Relaxed structures from a DFT study of the Al-terminated θ-CuAl2(110) / 27.8 O atoms per nm² / Al2-terminated θ-CuAl2(110) junction

They can include metastable forms and reference structures, such as a clean host or a free molecule. Learned potentials proposed many of the starting structures, and made any amorphous part.

The stack (Al72Cu39O17), relaxed in r2SCAN under constraints:
128
Lattice="8.3567 0 0 -4.0469 7.3115 0 0 0 43" pbc="T T F"
Al 3.536 1.273 6.5
Al -0.599 3.71 6.5
Al 3.624 6.147 6.5
Cu 1.425 0.054 7.27
Cu -0.642 1.273 7.27
Cu 5.647 2.491 7.27
Cu 3.58 3.71 7.27
Cu 1.512 4.929 7.27
Cu -0.555 6.147 7.27
Al 5.603 0.054 8.041
Al 1.469 2.491 8.041
Al -2.666 4.929 8.041
Al 0 0 9.392
Al 2.85 0.109 9.392
Al 4.222 2.437 9.392
Al -1.285 2.546 9.392
Al 0.088 4.874 9.392
Al 2.937 4.983 9.392
Al 5.603 0.054 10.744
Al 1.469 2.491 10.744
Al -2.666 4.929 10.744
Cu 1.429 0.062 11.49
Cu -0.658 1.265 11.477
Cu 5.644 2.483 11.496
Cu 3.58 3.705 11.476
Cu 1.511 4.931 11.484
Cu -0.543 6.158 11.471
Al -0.603 3.707 12.205
Al 3.614 6.148 12.208
Al 3.551 1.27 12.281
Al 0.705 1.32 13.543
Al -1.921 6.061 13.521
Al 6.307 1.246 13.646
Al 2.2 3.721 13.564
Al 4.944 3.667 13.6
Al 0.842 6.212 13.601
Al -0.605 3.696 14.952
Al 3.597 6.153 14.961
Al 3.622 1.26 15.098
Cu 1.451 0.05 15.507
Cu 1.491 2.471 15.573
Cu -2.681 4.939 15.586
Cu 1.503 4.92 15.644
Cu -0.629 1.269 15.841
Cu 5.673 2.507 15.789
Cu 3.572 3.71 15.836
Cu -0.557 6.145 15.818
Cu 5.65 0.019 15.909
Al -1.914 6.951 17.913
Al 3.395 7.146 17.931
Al -0.714 2.719 17.952
Al 2.314 2.863 17.97
Al 4.844 4.324 17.964
Al 0.633 5.504 17.967
O 4.844 6.125 18.316
O 0.75 3.732 18.361
O 2.153 1.248 18.491
O 6.302 3.623 18.501
O 2.07 6.237 18.839
O -0.677 1.259 19.038
O 3.564 3.616 19.047
O -0.698 6.161 19.01
Al 2.093 6.167 20.596
Al -0.854 6.181 20.744
Al -0.683 1.404 20.771
Al 3.576 3.576 20.785
O 6.204 0.491 21.229
O 3.482 5.314 21.24
O 0.671 5.381 21.281
O 2.051 2.933 21.422
O 3.384 0.472 21.503
O -0.716 3.015 21.455
O -2.225 5.372 21.479
O 0.604 0.513 21.655
O 4.893 2.834 21.716
Al 4.89 1.097 22.334
Al 0.709 3.841 22.256
Al 4.686 6.148 22.317
Al 2.051 1.374 22.361
Al -2.075 3.801 22.372
Al -0.766 1.479 24.322
Al 3.466 3.937 24.348
Al -0.643 6.373 24.342
Cu 3.412 1.497 24.531
Cu 1.348 2.704 24.466
Cu -0.697 3.952 24.455
Cu -2.789 5.141 24.498
Cu 5.491 0.302 24.572
Cu 3.531 6.375 24.584
Al 1.317 0.271 25.443
Al 1.418 5.164 25.413
Al 5.534 2.723 25.458
Al 4.054 0.251 26.726
Al 6.897 0.343 26.732
Al -0.061 2.716 26.695
Al 2.733 2.746 26.716
Al 4.156 5.113 26.731
Al -1.378 5.178 26.71
Al 1.299 0.285 28.091
Al 5.518 2.729 28.093
Al 1.382 5.151 28.061
Cu 5.472 0.285 28.798
Cu 3.405 1.504 28.798
Cu 1.338 2.722 28.798
Cu -0.729 3.941 28.798
Cu -2.797 5.159 28.798
Cu 3.493 6.378 28.798
Al -0.773 1.504 29.568
Al 3.449 3.941 29.568
Al -0.686 6.378 29.568
Al 1.98 1.449 30.92
Al 4.83 1.558 30.92
Al 6.203 3.887 30.92
Al 0.695 3.995 30.92
Al 2.068 6.324 30.92
Al -3.439 6.432 30.92
Al -0.773 1.504 32.271
Al 3.449 3.941 32.271
Al -0.686 6.378 32.271
Cu 5.472 0.285 33.042
Cu 3.405 1.504 33.042
Cu 1.338 2.722 33.042
Cu -0.729 3.941 33.042
Cu -2.797 5.159 33.042
Cu 3.493 6.378 33.042
Al 1.294 0.285 33.812
Al 5.516 2.722 33.812
Al 1.382 5.159 33.812

The stack (Al74Cu40O17), relaxed in r2SCAN under constraints:
131
Lattice="8.3567 0 0 -4.0469 7.3115 0 0 0 43" pbc="T T F"
Al 3.536 1.273 6.5
Al -0.599 3.71 6.5
Al 3.624 6.147 6.5
Cu 1.425 0.054 7.27
Cu -0.642 1.273 7.27
Cu 5.647 2.491 7.27
Cu 3.58 3.71 7.27
Cu 1.512 4.929 7.27
Cu -0.555 6.147 7.27
Al 5.603 0.054 8.041
Al 1.469 2.491 8.041
Al -2.666 4.929 8.041
Al 0 0 9.392
Al 2.85 0.109 9.392
Al 4.222 2.437 9.392
Al -1.285 2.546 9.392
Al 0.088 4.874 9.392
Al 2.937 4.983 9.392
Al 5.603 0.054 10.744
Al 1.469 2.491 10.744
Al -2.666 4.929 10.744
Cu 1.406 0.036 11.5
Cu -0.642 1.272 11.489
Cu 5.672 2.507 11.485
Cu 3.588 3.733 11.494
Cu 1.506 4.929 11.492
Cu -0.565 6.119 11.48
Al 3.545 1.271 11.999
Al -0.595 3.707 12.3
Al 3.602 6.155 12.275
Al 0.719 1.321 13.585
Al 6.318 1.251 13.607
Al 2.162 3.7 13.57
Al 4.991 3.753 13.572
Al -1.959 6.094 13.579
Al 0.865 6.182 13.595
Al 3.539 1.248 14.517
Al -0.617 3.72 15.038
Al 3.559 6.284 15.022
Cu 1.474 0.121 15.617
Cu 5.511 2.476 15.689
Cu 1.493 4.942 15.732
Cu 5.551 0.101 15.845
Cu 1.558 2.49 15.76
Cu -2.711 4.966 15.776
Cu -0.558 6.188 15.762
Cu -0.651 1.336 15.875
Al 3.556 3.764 16.052
Al 3.486 1.077 17.084
Al -3.476 6.693 17.64
Al 6.126 2.526 17.91
Al 0.795 2.563 18.008
Al -0.636 5.25 17.954
O -0.732 3.473 18.454
O 3.708 5.982 18.841
O 0.681 0.924 18.897
O -2.098 5.974 18.86
O 3.454 1.038 19.007
O 2.039 3.417 19.035
O 0.716 5.878 18.991
O 6.253 1.187 19.232
O 5.011 3.353 19.229
Al 2.251 5.136 19.465
Al 4.849 0.124 19.966
Al 2.043 0.208 20.017
Al 5.044 5.072 20.04
Al 7.682 0.316 20.093
Al 3.39 2.691 20.051
Al 6.198 2.598 20.617
O 3.432 4.403 20.864
O 2.229 6.593 20.854
O -3.364 6.708 20.956
O -2.01 4.303 21.077
O -0.6 6.837 21.115
O 2.183 1.725 21.198
O 4.707 1.736 21.208
O -0.657 1.818 21.17
Al -0.784 5.205 21.946
Al 0.719 2.282 22.223
Al 2.683 5.439 22.241
Al 3.544 0.951 22.418
Cu -3.343 6.798 23.327
Cu 0.829 4.39 23.373
Al 7.035 0.806 24.209
Al 2.877 3.25 24.316
Al -1.264 5.683 24.422
Cu 0.868 6.91 24.537
Cu 0.752 1.999 24.632
Cu 2.952 5.702 24.596
Cu 2.824 0.808 24.652
Cu -1.266 3.245 24.724
Cu 4.995 4.469 24.69
Al 4.994 2.025 25.431
Al -3.34 6.909 25.733
Al 0.827 4.479 25.776
Al -0.634 1.967 26.832
Al 2.188 2.06 26.811
Al 3.573 4.433 26.819
Al -1.933 4.517 26.844
Al -0.514 6.908 26.802
Al 2.262 6.933 26.793
Al 4.962 2.024 28.138
Al 0.825 4.473 28.331
Al -3.313 6.909 28.3
Cu 2.847 0.814 28.926
Cu 0.78 2.033 28.926
Cu -1.287 3.251 28.926
Cu 5.002 4.47 28.926
Cu 2.935 5.688 28.926
Cu 0.868 6.907 28.926
Al 7.026 0.814 29.696
Al 2.891 3.251 29.696
Al -1.244 5.688 29.696
Al 1.422 0.76 31.048
Al 4.272 0.868 31.048
Al 5.645 3.197 31.048
Al 0.137 3.306 31.048
Al 1.51 5.634 31.048
Al 4.36 5.743 31.048
Al 7.026 0.814 32.399
Al 2.891 3.251 32.399
Al -1.244 5.688 32.399
Cu 2.847 0.814 33.169
Cu 0.78 2.033 33.169
Cu -1.287 3.251 33.169
Cu 5.002 4.47 33.169
Cu 2.935 5.688 33.169
Cu 0.868 6.907 33.169
Al 4.958 2.033 33.94
Al 0.824 4.47 33.94
Al -3.311 6.907 33.94

The stack (Al74Cu40O17), relaxed in r2SCAN under constraints:
131
Lattice="8.3567 0 0 -4.0469 7.3115 0 0 0 43" pbc="T T F"
Al 3.536 1.273 6.5
Al -0.599 3.71 6.5
Al 3.624 6.147 6.5
Cu 1.425 0.054 7.27
Cu -0.642 1.273 7.27
Cu 5.647 2.491 7.27
Cu 3.58 3.71 7.27
Cu 1.512 4.929 7.27
Cu -0.555 6.147 7.27
Al 5.603 0.054 8.041
Al 1.469 2.491 8.041
Al -2.666 4.929 8.041
Al 0 0 9.392
Al 2.85 0.109 9.392
Al 4.222 2.437 9.392
Al -1.285 2.546 9.392
Al 0.088 4.874 9.392
Al 2.937 4.983 9.392
Al 5.603 0.054 10.744
Al 1.469 2.491 10.744
Al -2.666 4.929 10.744
Cu 1.418 0.041 11.485
Cu -0.644 1.27 11.495
Cu 5.656 2.507 11.479
Cu 3.579 3.722 11.506
Cu 1.51 4.925 11.509
Cu -0.554 6.137 11.467
Al 3.55 1.27 12.104
Al -0.608 3.716 12.257
Al 3.615 6.145 12.263
Al 6.266 1.201 13.542
Al 0.789 1.348 13.51
Al 5.003 3.726 13.614
Al 2.193 3.765 13.641
Al -1.967 6.078 13.554
Al 0.851 6.179 13.592
Al 3.492 1.323 14.675
Al -0.573 3.829 14.935
Al 3.644 6.012 14.989
Cu 1.415 0.06 15.567
Cu 5.643 2.443 15.707
Cu 1.477 2.494 15.71
Cu -0.575 6.201 15.716
Al -0.599 1.294 15.869
Cu 3.592 3.675 15.874
Cu -2.64 4.91 15.885
Cu 1.529 4.94 15.913
Al 5.511 0.038 16.055
Cu 3.503 1.276 17.031
Al -3.182 6.821 17.752
Al 6.175 2.751 17.968
Al -0.496 5.391 17.993
Al 0.982 2.691 18.063
Al 2.406 5.223 18.222
O -0.578 3.599 18.432
O 3.866 6.116 18.828
O 0.848 1.059 18.93
O -1.914 6.114 18.934
O 0.935 6.063 18.898
O 2.25 3.589 18.977
O 3.619 1.205 19.153
O 6.412 1.372 19.234
O 5.161 3.541 19.27
Al 5.044 0.248 19.966
Al 2.239 0.381 20.07
Al 7.806 0.457 20.145
Al 3.54 2.897 20.092
Al 5.141 5.212 20.156
Al 6.35 2.75 20.661
O 3.713 4.479 21.049
O -3.202 6.878 21.002
O 2.385 6.917 20.996
O -1.809 4.459 21.1
O -0.47 2.01 21.177
O -0.413 6.974 21.17
O 2.34 1.896 21.27
O 4.892 1.927 21.294
Al -0.563 5.336 21.931
Al 2.709 5.533 22.063
Al 0.88 2.457 22.237
Al 3.737 1.119 22.416
Cu -3.154 6.971 23.311
Cu 0.994 4.552 23.421
Al 7.207 0.965 24.2
Al 3.047 3.424 24.353
Al -1.087 5.847 24.428
Cu 3.108 5.858 24.512
Cu 0.924 2.169 24.649
Cu 1.04 7.072 24.604
Cu 3.002 0.978 24.656
Cu -1.097 3.407 24.738
Cu 5.167 4.646 24.721
Al 5.169 2.189 25.425
Al -3.182 7.071 25.707
Al 0.999 4.655 25.806
Al -0.461 2.122 26.841
Al 2.361 2.222 26.824
Al 3.741 4.604 26.822
Al -0.351 7.071 26.817
Al 2.441 7.082 26.797
Al -1.761 4.677 26.857
Al 5.139 2.176 28.14
Al -3.138 7.061 28.284
Al 0.997 4.625 28.354
Cu 3.021 0.967 28.934
Cu 0.954 2.186 28.934
Cu -1.113 3.404 28.934
Cu 5.176 4.623 28.934
Cu 3.109 5.841 28.934
Cu 1.042 7.06 28.934
Al 7.2 0.967 29.704
Al 3.065 3.404 29.704
Al -1.069 5.841 29.704
Al 1.596 0.913 31.056
Al 4.446 1.021 31.056
Al 5.819 3.35 31.056
Al 0.311 3.459 31.056
Al 1.684 5.787 31.056
Al 4.534 5.896 31.056
Al 7.2 0.967 32.407
Al 3.065 3.404 32.407
Al -1.069 5.841 32.407
Cu 3.021 0.967 33.177
Cu 0.954 2.186 33.177
Cu -1.113 3.404 33.177
Cu 5.176 4.623 33.177
Cu 3.109 5.841 33.177
Cu 1.042 7.06 33.177
Al 5.132 2.186 33.948
Al 0.998 4.623 33.948
Al -3.137 7.06 33.948

The stack (Al72Cu39O17), relaxed in r2SCAN under constraints:
128
Lattice="8.3567 0 0 -4.0469 7.3115 0 0 0 43" pbc="T T F"
Al 3.536 1.273 6.5
Al -0.599 3.71 6.5
Al 3.624 6.147 6.5
Cu 1.425 0.054 7.27
Cu -0.642 1.273 7.27
Cu 5.647 2.491 7.27
Cu 3.58 3.71 7.27
Cu 1.512 4.929 7.27
Cu -0.555 6.147 7.27
Al 5.603 0.054 8.041
Al 1.469 2.491 8.041
Al -2.666 4.929 8.041
Al 0 0 9.392
Al 2.85 0.109 9.392
Al 4.222 2.437 9.392
Al -1.285 2.546 9.392
Al 0.088 4.874 9.392
Al 2.937 4.983 9.392
Al 5.603 0.054 10.744
Al 1.469 2.491 10.744
Al -2.666 4.929 10.744
Cu 1.425 0.057 11.479
Cu -0.631 1.272 11.493
Cu 5.648 2.487 11.47
Cu 3.578 3.712 11.476
Cu 1.52 4.931 11.485
Cu -0.556 6.149 11.482
Al 3.509 1.287 12.215
Al -0.581 3.697 12.22
Al 3.636 6.153 12.247
Al 6.357 1.25 13.548
Al 4.972 3.775 13.528
Al 0.757 1.293 13.631
Al 2.176 3.626 13.564
Al 0.854 6.144 13.555
Al -1.947 6.178 13.583
Al 3.535 1.248 14.945
Al -0.603 3.72 14.911
Al 3.643 6.186 14.992
Cu 5.654 2.484 15.536
Cu 5.608 0.08 15.581
Cu -2.659 4.925 15.637
Cu 1.518 4.903 15.651
Cu -0.528 6.155 15.746
Cu 1.428 0.046 15.814
Cu 3.58 3.705 15.807
Cu -0.62 1.335 16.064
Al 1.498 2.485 16.054
Al 5.018 3.117 17.771
Al -1.672 5.594 17.866
Al 0.875 7.252 17.902
Al 2.365 4.52 18.02
Al 3.962 7.188 18.096
Al -0.361 2.697 18.247
O -1.759 3.817 18.414
O 2.392 6.304 18.379
O 4.767 1.574 18.707
O -3.124 6.125 18.789
O 0.998 3.713 18.939
O -0.357 6.334 18.855
O 3.803 3.907 19.003
O -0.389 1.22 19.315
Al 3.99 2.346 20.184
Al 4.861 5.139 20.281
Al -0.423 6.368 20.616
Al 1.022 3.755 20.723
O 3.644 0.742 21.038
O 5.102 3.443 21.049
O 3.673 6.227 21.027
Al -0.465 0.96 21.117
O 2.454 2.852 21.118
O -1.804 5.411 21.117
O -0.401 2.898 21.302
O 0.99 5.461 21.264
Al -1.783 3.828 22.016
O 0.986 0.574 22.123
O 6.361 0.795 22.055
Al 2.349 6.275 22.221
Al 2.51 1.434 22.255
Cu 3.582 3.267 23.441
Al 5.689 1.629 23.591
Al -2.912 6.924 23.733
Al 1.4 4.371 24.291
Cu 5.585 4.34 24.365
Cu 3.46 0.815 24.47
Cu -0.747 3.131 24.489
Cu 3.513 5.595 24.463
Cu 1.414 2.001 24.678
Cu 1.403 6.762 24.691
Al -0.817 5.671 25.141
Al 7.603 0.729 25.361
Al 3.569 3.158 25.733
Al 4.965 5.639 26.638
Al 2.04 0.66 26.678
Al 4.885 0.803 26.698
Al 0.706 3.215 26.738
Al 6.272 3.159 26.659
Al 2.152 5.561 26.733
Al 7.634 0.734 28.046
Al -0.647 5.612 27.965
Al 3.502 3.174 28.271
Cu 3.457 0.735 28.795
Cu 1.389 1.953 28.795
Cu -0.678 3.172 28.795
Cu 5.612 4.39 28.795
Cu 3.544 5.609 28.795
Cu 1.477 6.827 28.795
Al 5.568 1.953 29.565
Al 1.433 4.39 29.565
Al -2.701 6.827 29.565
Al -0.035 1.899 30.917
Al 2.814 2.007 30.917
Al 4.187 4.336 30.917
Al -1.32 4.445 30.917
Al 0.052 6.773 30.917
Al 2.902 6.882 30.917
Al 5.568 1.953 32.268
Al 1.433 4.39 32.268
Al -2.701 6.827 32.268
Cu 3.457 0.735 33.039
Cu 1.389 1.953 33.039
Cu -0.678 3.172 33.039
Cu 5.612 4.39 33.039
Cu 3.544 5.609 33.039
Cu 1.477 6.827 33.039
Al 7.635 0.735 33.809
Al 3.501 3.172 33.809
Al -0.634 5.609 33.809

The stack (Al74Cu40O17), relaxed in r2SCAN under constraints:
131
Lattice="8.3567 0 0 -4.0469 7.3115 0 0 0 43" pbc="T T F"
Al 3.536 1.273 6.5
Al -0.599 3.71 6.5
Al 3.624 6.147 6.5
Cu 1.425 0.054 7.27
Cu -0.642 1.273 7.27
Cu 5.647 2.491 7.27
Cu 3.58 3.71 7.27
Cu 1.512 4.929 7.27
Cu -0.555 6.147 7.27
Al 5.603 0.054 8.041
Al 1.469 2.491 8.041
Al -2.666 4.929 8.041
Al 0 0 9.392
Al 2.85 0.109 9.392
Al 4.222 2.437 9.392
Al -1.285 2.546 9.392
Al 0.088 4.874 9.392
Al 2.937 4.983 9.392
Al 5.603 0.054 10.744
Al 1.469 2.491 10.744
Al -2.666 4.929 10.744
Cu 1.414 0.045 11.488
Cu -0.64 1.276 11.49
Cu 5.663 2.503 11.498
Cu 3.59 3.722 11.51
Cu 1.518 4.917 11.484
Cu -0.558 6.123 11.477
Al 3.542 1.262 12.094
Al 3.619 6.154 12.246
Al -0.594 3.713 12.266
Al -1.972 6.107 13.548
Al 0.891 6.201 13.539
Al 6.303 1.217 13.592
Al 0.771 1.289 13.578
Al 2.169 3.729 13.609
Al 5.004 3.717 13.629
Al 3.502 1.411 14.67
Al 3.715 6.098 14.937
Al -0.588 3.595 14.956
Cu 1.466 0.081 15.733
Cu -0.609 1.223 15.737
Cu 5.592 2.415 15.742
Cu 1.544 4.975 15.728
Cu 1.492 2.512 15.783
Cu 3.6 3.728 15.836
Cu -2.577 4.887 15.83
Al -0.551 6.173 15.823
Al 5.714 0.066 16.189
Cu 3.46 1.087 17.013
Al 4.677 6.219 17.674
Al 0.527 2.017 18.005
Al -1.028 4.706 18.021
Al 1.98 4.587 18.143
Al 5.788 2.114 18.197
O -0.977 2.963 18.428
O 0.449 5.362 18.81
O 3.405 5.506 18.781
O 0.394 0.428 18.882
O 1.8 2.944 18.878
O -2.388 5.497 18.91
O 5.963 0.529 18.999
O 3.211 0.605 19.106
O 4.588 3.009 19.108
Al 0.57 6.908 19.819
Al 3.148 2.29 20.007
Al -2.269 7.074 19.988
Al 4.675 4.553 20.099
Al 3.249 7.162 20.09
O 1.884 6.275 20.943
O 3.236 3.847 21.004
O 4.68 6.259 20.956
O 6.049 3.835 21.128
O -0.853 6.356 21.06
O 1.895 1.251 21.176
O 7.366 1.348 21.189
O 4.455 1.365 21.341
Al -0.929 4.71 21.748
Al 5.926 2.206 21.904
Al 2.205 4.879 21.986
Al 0.45 1.718 22.165
Al 3.254 0.462 22.321
Cu 4.685 6.279 23.164
Cu 0.472 3.833 23.307
Al 6.648 0.155 24.083
Al 2.467 2.648 24.25
Cu 6.628 2.572 24.346
Al -1.652 5.047 24.298
Cu 2.547 5.078 24.435
Cu 2.43 0.188 24.518
Cu 4.597 3.846 24.531
Cu 0.47 6.284 24.484
Cu 0.362 1.392 24.568
Al 4.582 1.397 25.317
Al 4.617 6.266 25.565
Al 0.406 3.846 25.68
Al 1.794 1.432 26.695
Al 7.307 1.352 26.668
Al 3.184 3.808 26.679
Al 6.009 3.821 26.668
Al -0.939 6.247 26.677
Al 1.88 6.3 26.669
Al 4.565 1.37 28.016
Al 4.642 6.249 28.148
Al 0.421 3.81 28.216
Cu 2.447 0.154 28.786
Cu 0.38 1.372 28.786
Cu 6.669 2.591 28.786
Cu 4.602 3.81 28.786
Cu 2.535 5.028 28.786
Cu 0.467 6.247 28.786
Al 6.625 0.154 29.556
Al 2.491 2.591 29.556
Al -1.644 5.028 29.556
Al 1.022 0.099 30.908
Al 3.872 0.208 30.908
Al 5.244 2.537 30.908
Al -0.263 2.645 30.908
Al 1.11 4.974 30.908
Al 3.959 5.082 30.908
Al 6.625 0.154 32.259
Al 2.491 2.591 32.259
Al -1.644 5.028 32.259
Cu 2.447 0.154 33.029
Cu 0.38 1.372 33.029
Cu 6.669 2.591 33.029
Cu 4.602 3.81 33.029
Cu 2.535 5.028 33.029
Cu 0.467 6.247 33.029
Al 4.558 1.372 33.8
Al 0.424 3.81 33.8
Al 4.646 6.247 33.8

One of the parted halves (Al42Cu21O17), relaxed in r2SCAN with the first 21 atoms held:
80
Lattice="8.3567 0 0 -4.0469 7.3115 0 0 0 43" pbc="T T F"
Al 3.536 1.273 6.5
Al -0.599 3.71 6.5
Al 3.624 6.147 6.5
Cu 1.425 0.054 7.27
Cu -0.642 1.273 7.27
Cu 5.647 2.491 7.27
Cu 3.58 3.71 7.27
Cu 1.512 4.929 7.27
Cu -0.555 6.147 7.27
Al 5.603 0.054 8.041
Al 1.469 2.491 8.041
Al -2.666 4.929 8.041
Al 0 0 9.392
Al 2.85 0.109 9.392
Al 4.222 2.437 9.392
Al -1.285 2.546 9.392
Al 0.088 4.874 9.392
Al 2.937 4.983 9.392
Al 5.603 0.054 10.744
Al 1.469 2.491 10.744
Al -2.666 4.929 10.744
Cu 1.423 0.066 11.485
Cu -0.627 1.277 11.49
Cu 5.645 2.483 11.469
Cu 3.564 3.698 11.472
Cu 1.513 4.921 11.482
Cu -0.553 6.153 11.474
Al -0.583 3.7 12.22
Al 3.63 6.146 12.225
Al 3.509 1.284 12.254
Al 6.357 1.207 13.525
Al 4.959 3.77 13.497
Al 2.155 3.649 13.614
Al 0.862 6.118 13.552
Al -1.946 6.185 13.557
Al 0.755 1.282 13.678
Al -0.534 3.668 14.978
Al 3.643 6.15 14.991
Al 3.442 1.277 15.058
Cu 5.643 2.468 15.467
Cu 5.59 0.072 15.557
Cu -2.634 4.895 15.555
Cu 3.596 3.693 15.742
Cu -0.537 6.137 15.679
Cu 1.403 0.009 15.843
Cu 1.544 4.952 15.772
Cu 1.445 2.507 15.942
Cu -0.651 1.258 15.966
Al 5.105 2.848 17.728
Al -1.694 5.509 17.753
Al 0.961 6.993 17.809
Al 2.469 4.293 17.94
Al -0.205 2.7 18.009
Al 4.103 7.164 17.991
O -1.716 3.721 18.371
O 5.072 1.29 18.696
O 2.497 6.171 18.729
O 3.96 3.774 18.782
O -3.098 6.047 18.776
O -0.396 6.276 18.76
O 1.078 3.638 18.911
O -0.193 1.255 19.152
Al 5.005 4.708 19.987
Al 5.018 1.442 20.453
Al -0.644 6.273 20.506
Al 2.433 6.153 20.583
Al 0.942 3.727 20.676
Al -0.297 1.235 20.958
O 5.145 3.083 21.024
O -1.878 5.182 20.964
O 0.887 5.457 21.013
O 6.43 0.519 21.07
O 3.626 0.587 21.105
O 3.736 5.216 21.195
O -0.476 2.952 21.351
O 2.335 3.029 21.402
O 0.983 0.605 21.865
Al -1.847 3.851 22.221
Al 2.44 1.431 22.253
Al 3.805 3.66 22.315

One of the parted halves (Al41Cu21O17), relaxed in r2SCAN with the first 21 atoms held:
79
Lattice="8.3567 0 0 -4.0469 7.3115 0 0 0 43" pbc="T T F"
Al 3.536 1.273 6.5
Al -0.599 3.71 6.5
Al 3.624 6.147 6.5
Cu 1.425 0.054 7.27
Cu -0.642 1.273 7.27
Cu 5.647 2.491 7.27
Cu 3.58 3.71 7.27
Cu 1.512 4.929 7.27
Cu -0.555 6.147 7.27
Al 5.603 0.054 8.041
Al 1.469 2.491 8.041
Al -2.666 4.929 8.041
Al 0 0 9.392
Al 2.85 0.109 9.392
Al 4.222 2.437 9.392
Al -1.285 2.546 9.392
Al 0.088 4.874 9.392
Al 2.937 4.983 9.392
Al 5.603 0.054 10.744
Al 1.469 2.491 10.744
Al -2.666 4.929 10.744
Cu 1.424 0.067 11.485
Cu -0.625 1.277 11.489
Cu 5.644 2.484 11.47
Cu 3.564 3.698 11.473
Cu 1.514 4.921 11.484
Cu -0.554 6.154 11.474
Al -0.582 3.7 12.222
Al 3.631 6.147 12.226
Al 3.506 1.287 12.26
Al 6.365 1.221 13.523
Al 4.956 3.78 13.499
Al 0.857 6.113 13.55
Al 2.159 3.651 13.624
Al -1.95 6.188 13.561
Al 0.761 1.292 13.68
Al -0.537 3.67 14.99
Al 3.636 6.158 15.001
Al 3.427 1.299 15.073
Cu 5.579 0.084 15.524
Cu 5.635 2.477 15.47
Cu -2.634 4.901 15.565
Cu -0.54 6.149 15.679
Cu 1.398 0.022 15.834
Cu 3.592 3.71 15.759
Cu 1.536 4.953 15.778
Cu -0.653 1.263 15.967
Cu 1.436 2.522 15.995
Al 5.147 2.939 17.747
Al -1.657 5.497 17.767
Al 0.938 7.08 17.78
Al 2.483 4.337 17.986
Al 4.118 7.149 18.002
Al -0.105 2.722 18.079
O -1.618 3.72 18.335
O 2.445 6.248 18.642
O 5.022 1.367 18.673
O -3.06 6.034 18.741
O 3.981 3.823 18.807
O -0.384 6.324 18.758
O 1.174 3.638 19.027
O -0.165 1.239 19.154
Al 4.899 4.809 20.12
Al 4.948 1.625 20.423
Al -0.634 6.286 20.494
Al 2.345 6.303 20.514
Al 1.064 3.789 20.817
Al -0.387 1.24 20.943
O 6.303 0.661 21.032
O 5.201 3.198 21.031
O -1.899 5.298 21.047
O 0.869 5.527 21.029
O 3.597 0.646 21.089
O 3.738 5.627 21.05
O -0.433 2.985 21.282
O 2.345 3.104 21.702
O 0.857 0.612 21.928
Al 2.282 1.456 21.875
Al -1.833 3.821 22.076

One of the parted halves (Al41Cu21O17), relaxed in r2SCAN with the first 21 atoms held:
79
Lattice="8.3567 0 0 -4.0469 7.3115 0 0 0 43" pbc="T T F"
Al 3.536 1.273 6.5
Al -0.599 3.71 6.5
Al 3.624 6.147 6.5
Cu 1.425 0.054 7.27
Cu -0.642 1.273 7.27
Cu 5.647 2.491 7.27
Cu 3.58 3.71 7.27
Cu 1.512 4.929 7.27
Cu -0.555 6.147 7.27
Al 5.603 0.054 8.041
Al 1.469 2.491 8.041
Al -2.666 4.929 8.041
Al 0 0 9.392
Al 2.85 0.109 9.392
Al 4.222 2.437 9.392
Al -1.285 2.546 9.392
Al 0.088 4.874 9.392
Al 2.937 4.983 9.392
Al 5.603 0.054 10.744
Al 1.469 2.491 10.744
Al -2.666 4.929 10.744
Cu 1.412 0.053 11.488
Cu -0.625 1.291 11.474
Cu 5.654 2.513 11.467
Cu 3.561 3.713 11.481
Cu 1.508 4.911 11.508
Cu -0.561 6.125 11.475
Al 3.533 1.268 12.106
Al 3.61 6.147 12.239
Al -0.587 3.702 12.274
Al 6.339 1.222 13.491
Al 4.944 3.734 13.542
Al 0.78 1.316 13.617
Al -1.976 6.148 13.557
Al 0.82 6.073 13.588
Al 2.186 3.718 13.692
Al 3.563 1.292 14.711
Al 3.632 6.067 14.983
Al -0.465 3.686 15.057
Cu 5.611 0.044 15.491
Cu 5.729 2.483 15.578
Cu -2.599 4.876 15.59
Cu -0.554 6.17 15.705
Cu -0.617 1.211 15.751
Cu 1.55 2.42 15.837
Cu 3.645 3.65 15.837
Cu -2.657 7.292 15.781
Cu 1.539 4.938 16.093
Al 3.06 0.963 17.299
Al 6.252 1.169 17.697
Al -2.181 4.268 17.829
Al 3.261 4.969 17.904
Al 0.835 3.274 18.008
O 4.621 0.542 18.074
Al 0.62 6.075 18.202
O 2.968 6.89 18.546
Al 0.527 0.082 18.568
O 5.947 2.676 18.631
O -0.544 4.659 18.664
O 4.961 5.33 18.749
O 2.284 0.43 18.844
O 0.14 1.883 18.92
O 2.301 3.798 18.981
O 0.931 6.187 20.07
Al 5.587 2.497 20.363
Al 2.643 6.72 20.435
Al 2.867 0.67 20.533
O -3.867 7.167 20.468
O 3.917 2.157 20.617
Al -0.496 4.96 20.557
Al 5.136 5.51 20.712
Al 0.089 1.782 20.761
Al 2.392 3.421 20.776
O -2.232 4.053 20.93
O 6.655 1.233 20.982
O 0.485 3.629 21.071
O 3.316 5.054 21.096
O -1.498 6.327 21.1
O 1.747 1.724 21.376
